Relaxed structures from a DFT study of the aqueous cleavage of the Si-N bond of Si(NHSiH3)(NH2)2-NH2 (a cluster model of silicon nitride) by water; 3 further explicit waters

They can include metastable forms and fragments. Learned potentials proposed many of the starting structures.

The reactants' complex (18 H, 4 N, 4 O and 2 Si atoms, singlet), relaxed in B3LYP-D4 in a continuum of water:
28
pbc="F F F"
N 0.648 2.21 -0.685
Si 0.849 0.546 -0.243
N -0.255 -0.556 -0.991
N 2.4 -0.038 -0.712
Si 2.941 -1.663 -0.974
N 0.42 0.516 1.436
O -0.7 -2.891 0.537
O -2.376 1.059 1.472
O -2.168 2.532 -0.937
O -3.131 -1.634 1.327
H 1.079 2.512 -1.56
H 0.855 2.907 0.033
H -0.072 -0.801 -1.965
H -1.247 -0.34 -0.892
H 3.143 0.662 -0.721
H 2.606 -2.551 0.171
H 2.321 -2.266 -2.184
H 4.413 -1.635 -1.152
H 0.466 -0.396 1.892
H 0.877 1.2 2.04
H -0.437 -2.114 -0.022
H -0.036 -2.924 1.242
H -2.459 1.586 0.646
H -1.399 0.895 1.534
H -2.379 3.472 -0.839
H -1.174 2.485 -0.898
H -2.893 -0.678 1.343
H -2.293 -2.093 1.102

The products' complex (18 H, 4 N, 4 O and 2 Si atoms, singlet), relaxed in B3LYP-D4 in a continuum of water:
28
pbc="F F F"
N -0.248 0.365 -1.59
Si 0.067 0.382 0.429
N 0.332 0.55 2.424
N -1.505 -0.362 0.677
Si -1.93 -1.995 0.351
N -0.116 3.601 -1.838
O 1.771 -2.479 2.014
O 1.97 -1.996 -1.809
O 1.351 -0.564 0.275
O 0.098 2.041 0.412
H -1.082 0.886 -1.874
H -0.365 -0.59 -1.937
H -0.393 1.096 2.898
H 1.225 1.005 2.632
H -2.074 0.075 1.404
H -3.405 -2.154 0.439
H -1.477 -2.364 -1.015
H -1.325 -2.993 1.282
H -1.014 3.525 -2.323
H 0.955 -3 2.021
H 0.544 0.76 -2.105
H 1.594 -1.737 1.349
H 2.347 -2.809 -1.443
H -0.019 4.581 -1.562
H 1.723 -1.437 -0.999
H 0.608 3.425 -2.54
H 0.361 -0.37 2.871
H 0.011 2.556 -0.445

An intermediate (18 H, 4 N, 4 O and 2 Si atoms, singlet), relaxed in B3LYP-D4 in a continuum of water:
28
pbc="F F F"
N -1.317 0.299 0.8
Si 0.094 0.548 -0.23
N 1.485 -0.508 -0.043
N 0.222 2.015 -1.168
Si 0.09 2.142 -2.881
N 0.861 1.6 1.394
O 0.888 -2.816 1.441
O -1.114 -1.527 2.894
O -0.68 -3.149 -0.917
O -0.503 -0.436 -1.554
H -1.61 1.086 1.379
H -2.143 -0.05 0.313
H 1.736 -1.017 -0.89
H 2.337 -0.121 0.359
H 0.501 2.877 -0.703
H -1.258 1.782 -3.399
H 0.344 3.563 -3.241
H 1.073 1.307 -3.623
H 0.279 2.397 1.668
H -1.405 -0.236 -1.838
H -0.627 -2.2 -1.179
H 1.796 1.976 1.214
H -1.19 -0.884 2.127
H 0.94 1.002 2.222
H -1.967 -1.987 2.919
H 0.185 -2.503 2.054
H 1.149 -1.98 0.964
H -0.165 -3.179 -0.082

An intermediate (18 H, 4 N, 4 O and 2 Si atoms, singlet), relaxed in B3LYP-D4 in a continuum of water:
28
pbc="F F F"
N 1.491 -0.19 0.267
Si -0.309 -0.997 0.188
N 0.422 -2.54 0.011
N -0.725 -0.387 1.777
Si -1.857 0.847 2.166
N -2.092 -1.897 0.024
O -0.794 -0.024 -1.051
O 2.553 0.036 -2.554
O 1.139 2.832 0.297
O 0.722 1.801 -2.047
H 2.014 -0.284 -0.618
H 2.071 -0.595 1.008
H -0.09 -3.413 -0.064
H 1.426 -2.694 0.016
H 0.001 -0.517 2.484
H -1.416 2.23 1.815
H -2.127 0.834 3.627
H -3.124 0.608 1.427
H -2.86 -1.224 0.099
H -2.208 -2.362 -0.881
H 1.431 0.822 0.457
H -2.249 -2.602 0.751
H 1.867 0.78 -2.447
H 3.408 0.484 -2.623
H 0.934 2.526 -0.65
H 0.275 2.928 0.725
H -0.191 0.705 -1.447
H 0.292 2.294 -2.76

An intermediate (18 H, 4 N, 4 O and 2 Si atoms, singlet), relaxed in B3LYP-D4 in a continuum of water:
28
pbc="F F F"
N -1.525 -1.599 -0.485
Si 0.308 -0.777 -0.242
N 0.898 -1.912 -1.393
N 0.32 -1.222 1.456
Si -0.553 -0.475 2.731
N 2.207 -0.061 -0.106
O -0.264 0.701 -0.555
O 0.682 2.778 0.771
O 0.641 1.859 -2.754
O -2.753 1.487 -0.639
H -1.55 -2.6 -0.27
H -2.211 -1.149 0.126
H 0.323 -2.608 -1.856
H 1.863 -1.955 -1.707
H 1.124 -1.776 1.754
H -0.524 -1.348 3.933
H -1.964 -0.264 2.312
H -0.033 0.861 3.148
H 2.903 -0.742 0.212
H 2.544 0.318 -0.996
H -1.876 -1.484 -1.44
H 2.224 0.716 0.56
H 0.508 2.608 1.708
H 0.31 1.975 0.292
H 0.302 1.421 -1.915
H 0.941 2.734 -2.469
H -1.799 1.156 -0.624
H -3.046 1.357 -1.553
